Relaxed structures from a DFT study of an O vacancy near the interface of amorphous HfO2 on amorphous InGaZnO4

They can include metastable forms and reference structures, such as a clean host or a free molecule. Learned potentials proposed many of the starting structures, and made any amorphous part.

A periodic cell (Ga40Hf80In40O319Zn40, charge +2), relaxed in HSE06:
519
Lattice="11 11 0 -11 11 0 0 0 26.3517" pbc="T T T"
O 7.894 12.043 0.03
O -4.936 8.433 0.106
O 6.066 8.438 0.059
O -3.125 12.081 0.062
In -9.288 9.349 0.232
In 1.714 9.344 0.25
O 4.398 5.734 0.414
O 4.376 16.752 0.429
O -5.807 11.09 0.468
O 5.169 11.12 0.467
O 3.433 8.298 0.644
Ga 0.868 4.363 0.697
O -7.569 8.315 0.659
Ga 0.882 15.359 0.732
In -1.481 2.161 0.875
O -0.624 5.612 0.868
In -1.473 13.185 0.882
O -0.588 16.653 0.899
Zn -5.78 13.025 0.964
Zn 5.203 13.049 1.001
O 0.198 7.98 1.133
O 0.179 19.02 1.111
O -3.327 9.813 1.526
O 7.675 9.777 1.484
Zn -4.033 7.489 1.571
Zn 7.002 7.559 1.563
O -3.782 16.478 1.63
O -3.814 5.429 1.677
In -6.168 9.595 1.827
In 4.831 9.586 1.785
O 0.711 10.324 1.847
O 1.852 5.425 1.927
In -1.303 9.519 1.872
O -10.246 10.324 1.86
In -9.111 12.061 1.93
In 1.858 12.078 1.903
In -1.287 20.574 1.87
O 0.807 2.885 1.993
Zn 7.259 11.59 2.03
O 0.779 13.897 2.032
O 1.856 16.411 1.974
Zn -3.739 11.613 2.07
Ga -2 5.514 2.209
In 3.631 6.643 2.152
O -7.34 13.164 2.192
O 3.632 13.184 2.207
Ga -1.984 16.547 2.229
In 3.629 17.637 2.187
O -2.232 7.452 2.309
O -4.409 13.461 2.33
O -2.217 18.47 2.34
O 6.61 13.42 2.356
Ga 0.642 17.797 2.448
Ga 0.652 6.783 2.48
O -1.773 3.665 2.617
O 9.244 11.879 2.644
O 5.359 7.763 2.733
O -1.792 11.99 2.717
O -1.754 14.72 2.656
Zn -4.869 15.267 2.686
Zn 2.897 3.807 2.797
O -5.648 7.773 2.754
O -7.788 10.482 2.842
O 3.184 10.483 2.75
Zn 2.926 14.81 2.911
Zn 6.171 15.218 2.859
O 1.98 7.854 3.123
O 1.975 18.86 3.102
O 4.496 4.898 3.384
O 5.843 10.84 3.366
O -5.134 10.886 3.422
Ga 1.64 9.658 3.538
O 4.51 15.917 3.454
O -0.543 5.93 3.624
Ga -9.364 9.642 3.57
Zn 4.224 11.937 3.684
Zn -6.753 11.981 3.723
O -0.52 16.97 3.653
In 0.068 3.835 3.784
Zn 8.128 13.447 3.828
Zn -2.897 13.49 3.766
In 0.093 14.88 3.848
O -0.732 9.298 3.93
O -0.699 20.301 3.929
O -9.802 11.638 4.11
O 1.184 11.625 4.092
O 1.97 4.037 4.507
O -3.348 5.97 4.528
In -1.917 7.6 4.511
In -1.889 18.599 4.518
In -0.828 11.382 4.61
In 10.173 11.361 4.597
O 1.998 15.092 4.611
O -3.332 16.945 4.55
In 5.817 7.1 4.667
In -5.206 7.183 4.703
Ga 6.813 10.339 4.816
O 3.724 6.827 4.899
Ga -4.17 10.387 4.886
O 3.695 17.886 4.915
O -3.749 8.646 4.985
O 7.247 8.606 4.951
O -4.147 14.142 5.115
O 6.751 14.233 5.052
O -0.857 2.625 5.173
O 8.149 11.622 5.227
O 2.204 9.513 5.342
O -2.806 11.616 5.307
In 3.64 4.801 5.428
O -8.917 9.483 5.42
O -7.263 12.742 5.426
O 3.724 12.673 5.386
O -0.69 13.746 5.358
In 3.663 15.884 5.528
Ga -3.796 4.793 5.868
Ga -3.707 15.719 5.879
Ga 3.026 8.047 6.03
Ga -8.001 8.057 6.093
In -8.996 11.625 6.087
In 2.027 11.576 6.08
Zn -5.554 13.129 6.114
Zn 5.399 13.122 6.073
O -5.383 5.652 6.283
O 5.947 11.022 6.31
O -5.377 16.478 6.255
O -5.047 11.089 6.374
O -1.19 7.49 6.486
O -0.042 10.663 6.478
O -1.238 18.558 6.518
O -0.057 21.705 6.504
O 4.745 8.377 6.776
O -6.298 8.5 6.78
Zn 0.302 8.759 6.754
Zn 0.32 19.748 6.785
Ga -0.467 3.024 6.927
Ga 7.693 11.919 7.065
Ga -3.258 11.985 7.125
Ga -0.308 14.013 7.128
O 1.755 7.484 7.212
O 1.767 18.394 7.272
O 3.008 4.561 7.386
O -0.159 4.77 7.375
O -2.826 4.87 7.436
O -2.635 15.871 7.398
Ga 4.869 10.07 7.455
Ga -6.175 10.169 7.516
O 0.92 1.918 7.571
Ga -1.47 6.125 7.636
O 1.03 12.763 7.646
O 3.338 15.532 7.557
Zn 1.478 5.685 7.721
Zn 5.554 6.824 7.662
Zn -5.452 6.982 7.723
O 3.139 10.636 7.712
O 6.43 13.165 7.715
O -1.87 2.124 7.783
O -7.918 10.756 7.759
O -1.803 13.119 7.818
O -4.531 13.251 7.79
Ga -2.042 17.59 7.824
O 8.412 10.529 8.043
Zn 1.781 16.621 7.978
O -2.568 10.582 8.106
O 0.266 15.394 8.238
In -0.6 11.305 8.422
In 10.333 11.326 8.419
O -3.669 18.28 8.482
O -3.786 7.286 8.671
In -3.271 3.425 8.931
O 0.584 9.458 8.851
O 0.526 20.448 8.853
O 5.725 10.324 9.037
In -3.123 14.442 9.012
Ga 3.72 4.572 9.084
O -5.296 10.421 9.087
Zn 1.906 2.196 9.155
O 4.625 6.168 9.195
Ga 2.366 9.93 9.248
Zn 2.069 13.202 9.173
O -0.831 6.642 9.347
In -3.473 9.203 9.285
In 7.512 9.189 9.282
Ga -8.714 9.975 9.271
Ga 4.19 15.536 9.284
O 4.513 17.466 9.272
O -0.808 17.608 9.262
Zn 5.466 12.316 9.429
Zn -5.517 12.464 9.462
O 3.96 13.655 9.542
O -7.176 13.785 9.503
O 2.245 5.455 10.016
O 3.581 8.764 10.024
O -7.438 8.904 10.014
O 6.088 15.518 10.009
Ga -0.348 15.923 9.952
Ga -0.17 8.305 10.087
Ga -0.146 19.179 10.054
O 2.461 16.368 10.168
O -9.022 11.44 10.305
O 2.209 11.375 10.313
O 7.06 13.011 10.324
O 9.94 11.733 10.396
O -0.858 11.808 10.386
O -3.861 12.982 10.371
O -1.608 14.717 10.441
O -4.216 15.663 10.38
In -4.679 6.624 10.539
In 6.144 6.525 10.63
O -1.77 9.009 10.623
Ga 3.173 18.122 10.574
O -1.81 19.791 10.567
O -2.083 3.941 10.685
Ga 2.969 7.101 10.665
Ga -1.457 5.672 10.81
O 1.204 2.772 10.887
O 6.4 8.544 10.966
Ga -6.114 9.89 11.022
O 1.49 13.69 10.987
O 1.288 7.876 11.133
O -4.569 8.779 11.071
Ga 4.871 9.689 11.134
O 1.356 18.895 11.093
O -6.141 11.735 11.21
O 5.057 11.51 11.279
In -2.613 11.719 11.371
In 8.187 11.756 11.417
Ga 1.562 4.427 11.544
Zn 0.476 0.518 11.567
O -2.866 6.464 11.646
Zn 0.687 11.6 11.559
In 3.459 12.76 11.573
In -7.78 12.868 11.566
Zn 6.822 14.488 11.705
O 0.166 16.101 11.736
O 4.368 6.61 11.835
Ga 1.883 15.314 11.757
O -0.062 5.249 11.927
O -6.437 6.743 11.912
Zn -4.234 14.35 11.855
O 3.676 14.845 12.15
O 3.258 3.923 12.155
In -1.115 14.285 12.447
In -1.155 3.269 12.578
In -2.41 8.481 12.575
O 0.265 9.947 12.579
In -2.101 19.67 12.609
O -0.038 20.794 12.604
O -6.735 9.481 12.732
O 4.388 9.309 12.877
O -3.005 13.196 12.926
O 7.918 13.217 12.939
Ga 4.531 16.222 12.915
Ga 4.273 5.169 12.959
Ga 1.02 8.336 13.023
O -2.958 10.542 12.991
O 7.858 10.512 12.988
Ga 1.045 19.257 12.963
O -0.256 1.516 13.177
O -0.172 12.592 13.172
O -5.102 15.343 13.217
O 6.251 15.58 13.224
O -8.475 11.999 13.317
O 2.713 11.98 13.346
O -0.634 7.507 13.435
Zn -5.466 8.296 13.419
O 2.06 17.652 13.416
O -0.581 18.372 13.416
O 2.014 6.696 13.455
O 1.005 3.884 13.639
O 7.486 7.571 13.572
O 1.349 14.896 13.624
Zn 5.806 8.396 13.725
Zn -3.244 5.874 13.814
O -3.769 7.705 13.874
Zn -0.72 10.765 13.947
O -1.645 4.655 14.053
Zn -7.678 10.355 14.096
Zn 10.35 10.782 14.096
O -1.358 15.451 14.107
Hf 0.286 16.645 14.144
Hf 0.231 5.763 14.18
Zn 3.36 10.293 14.162
Hf 1.38 2.131 14.511
Hf 1.466 13.067 14.471
Hf -3.582 11.967 14.625
Hf 7.354 11.991 14.637
O 1.879 19.861 14.64
O 1.905 8.864 14.728
O 4.25 16.475 14.744
O 4.246 5.534 14.786
O -5.33 13.262 15.124
O 5.633 13.255 15.094
Zn -2.646 17.915 15.157
Hf 3.023 18.113 15.215
Hf 3.075 7.199 15.282
O -6.282 8.206 15.271
Hf -5.239 15.276 15.327
O 4.87 8.213 15.427
O -2.052 10.875 15.37
O 8.905 10.904 15.374
Hf 5.683 15.228 15.443
O 0.642 11.276 15.501
O -10.399 11.296 15.595
O -4.935 10.827 15.708
O 6.045 10.823 15.718
O -2.571 13.339 15.741
O -3.585 16.245 15.733
O -3.67 5.242 15.77
O 1.662 5.755 15.816
O 8.376 13.37 15.764
O 1.585 16.712 15.812
O -8.187 13.593 15.874
O 2.889 13.604 15.868
O -0.906 17.117 15.908
O 0.026 2.755 15.968
O -0.791 6.019 15.963
O -7.672 10.73 16.011
O 0.14 13.728 15.969
O 3.283 10.759 16.061
Hf -1.809 4.285 16.234
Hf -1.742 15.186 16.2
Hf -6.46 12.258 16.524
Hf -1.105 1.172 16.628
Hf -9.551 9.71 16.637
Hf -1.003 12.115 16.574
Hf 4.497 12.243 16.555
O 7.728 8.001 16.668
Hf -5.142 9.013 16.74
Hf 1.345 9.743 16.715
O -3.448 8.076 16.93
Hf 6.024 9.117 16.973
O 2.457 18.857 17.076
O -0.135 19.332 17.125
O 2.495 7.883 17.152
O -0.145 8.261 17.151
O -5.572 15.267 17.328
O 5.374 15.261 17.362
Hf 1.743 3.302 17.54
Hf 0.639 6.414 17.461
Hf 1.774 14.339 17.486
Hf 0.624 17.461 17.477
O -0.092 15.379 17.585
O -0.092 4.339 17.661
O -0.532 10.596 17.833
O -5.879 7.391 17.881
O 10.163 10.621 17.928
O -2.663 4.639 18.003
O 5.292 7.471 18.001
O -5.17 12.451 18.035
O 5.882 12.483 18.035
O -2.642 15.547 17.975
Hf -1.93 8.762 18.144
Hf -4.224 6.101 18.162
Hf -4.25 16.966 18.176
Hf -1.954 19.743 18.154
O 7.464 10.007 18.318
O -8.778 10.265 18.33
O -1.62 12.992 18.29
O -7.559 13.253 18.28
O 3.48 13.251 18.266
O -1.684 2.053 18.355
O 2.183 10.279 18.386
O -5.894 9.906 18.474
O 4.904 10.027 18.501
O 2.121 16.149 18.524
O 2.123 5.126 18.557
O -3.02 10.412 18.58
O 0.973 1.914 18.702
O 1.041 13.033 18.724
Hf -7.407 8.474 19.004
Hf 3.546 8.518 19.026
Hf -5.799 14.185 19.148
O -2.858 18.13 19.118
O -2.862 7.194 19.198
Hf 5.232 14.206 19.175
Hf -1.151 3.86 19.343
O -0.399 6.105 19.338
Hf -1.122 14.794 19.298
O -0.377 17.079 19.311
Hf -1.332 11.442 19.649
O 1.688 18.728 19.615
O -5.129 5.266 19.709
O 1.661 7.774 19.667
Hf 6.276 11.232 19.691
Hf 9.845 11.563 19.713
Hf -8.425 11.802 19.717
Hf 2.567 11.846 19.692
O -5.132 16.207 19.726
Hf -4.675 11.241 19.752
O -1.009 8.911 19.994
O -0.998 19.788 19.972
O -4.17 13.465 20.148
O 6.85 13.492 20.196
Hf 1.417 5.799 20.383
O -6.442 12.255 20.371
O 4.562 12.278 20.371
Hf 1.423 16.736 20.376
O -2.328 15.774 20.543
O -2.353 4.818 20.58
O -6.712 7.57 20.637
O -7.964 9.885 20.576
O 2.987 9.914 20.622
O -10.407 11.118 20.631
O 0.5 11.178 20.632
O 0.472 4.066 20.734
O 4.258 7.573 20.652
O 8.178 11.036 20.659
O 0.463 15.027 20.739
O -1.263 2.268 20.838
O -1.301 13.223 20.755
O -6.834 14.818 20.797
O 4.161 14.834 20.793
Hf -1.724 6.74 20.927
O -2.885 11.183 20.933
Hf -1.716 17.71 20.877
Hf 0.808 9.131 21.04
Hf 0.82 20.056 21.009
O -5.006 9.923 21.424
O 6.006 9.959 21.427
O -8.714 12.995 21.388
O 2.281 12.981 21.401
Hf 4.678 5.704 21.617
Hf 4.69 16.713 21.602
Hf -3.474 3.569 21.745
Hf -3.47 14.537 21.697
O 0.208 18.011 21.723
O 0.192 7.045 21.75
O -3.1 18.833 21.8
Hf 0.436 2.342 21.936
O -3.1 7.849 21.863
Hf 0.389 13.225 21.872
O 2.559 5.933 22.006
O 2.575 16.935 21.987
Hf -6.794 9.217 22.249
O -4.475 5.223 22.305
Hf 4.19 9.233 22.257
Hf 7.921 9.776 22.319
Hf -6.859 13.328 22.324
Hf 4.13 13.332 22.327
O -4.464 16.21 22.277
Hf -3.088 9.794 22.403
O -0.913 20.567 22.523
O 2.092 8.695 22.606
O -0.934 9.561 22.588
O 2.1 19.679 22.571
O -6.962 11.215 22.832
O 4.047 11.228 22.839
O -2.02 5.699 22.882
O -4.831 13.42 22.859
O 6.167 13.433 22.882
O -2.006 16.703 22.854
O -5.901 7.4 23.083
O 5.101 7.401 23.076
O 4.168 4.287 23.212
O -2.307 13.94 23.236
O 4.162 15.286 23.216
O -2.301 2.957 23.276
Hf 1.555 17.965 23.449
O 0.604 0.866 23.456
Hf 1.541 6.975 23.46
O 0.606 11.825 23.464
O 0.396 14.392 23.522
Hf -3.726 17.742 23.525
O 0.431 3.461 23.563
Hf -3.739 6.748 23.565
O 8.515 11.145 23.932
O 7.295 8.785 24.048
O -2.486 11.139 24.021
O -3.736 8.783 24.119
Hf 10.392 10.439 24.334
O -7.741 13.11 24.287
O 3.258 13.115 24.296
Hf -1.293 15.435 24.32
Hf -1.32 4.462 24.377
Hf -0.602 10.436 24.384
O -7.035 9.269 24.491
O 3.977 9.274 24.486
O 0.109 6.046 24.615
O -4.882 11.327 24.573
O 6.121 11.324 24.574
Hf -3.695 13.015 24.569
Hf 7.304 13.012 24.578
O 0.115 17.034 24.589
O 2.971 6.346 24.693
O 2.972 17.347 24.693
O -5.099 5.87 24.89
O 0.622 8.653 24.902
Hf -6.876 11.238 24.858
Hf 4.122 11.246 24.87
O -5.09 16.87 24.856
O 0.633 19.649 24.868
Hf 1.212 2.06 25.033
Hf 1.201 13.082 25.007
Hf 4.009 4.367 25.177
Hf 3.997 15.379 25.178
O -2.498 6.344 25.27
Hf -6.41 7.442 25.323
Hf 4.594 7.434 25.291
O -2.496 17.359 25.251
O -2.754 3.599 25.638
O -2.736 14.607 25.596
Hf 7.296 10.028 25.739
O -5.428 14.084 25.711
O 5.562 14.097 25.739
Hf -3.721 10.049 25.791
Hf -0.83 18.299 25.838
O -1.691 20.261 25.832
O -0.209 0.797 25.91
O -0.258 3.334 25.94
Hf -0.841 7.296 25.866
O -1.695 9.261 25.896
O -0.217 11.843 25.928
O -0.251 14.374 25.942
O 2.268 3.7 26.009
O 2.263 14.701 26.012
O -8.619 11.401 26.117
O 2.365 11.39 26.111
Zn -4.15 4.827 26.23
Zn -4.072 15.891 26.172
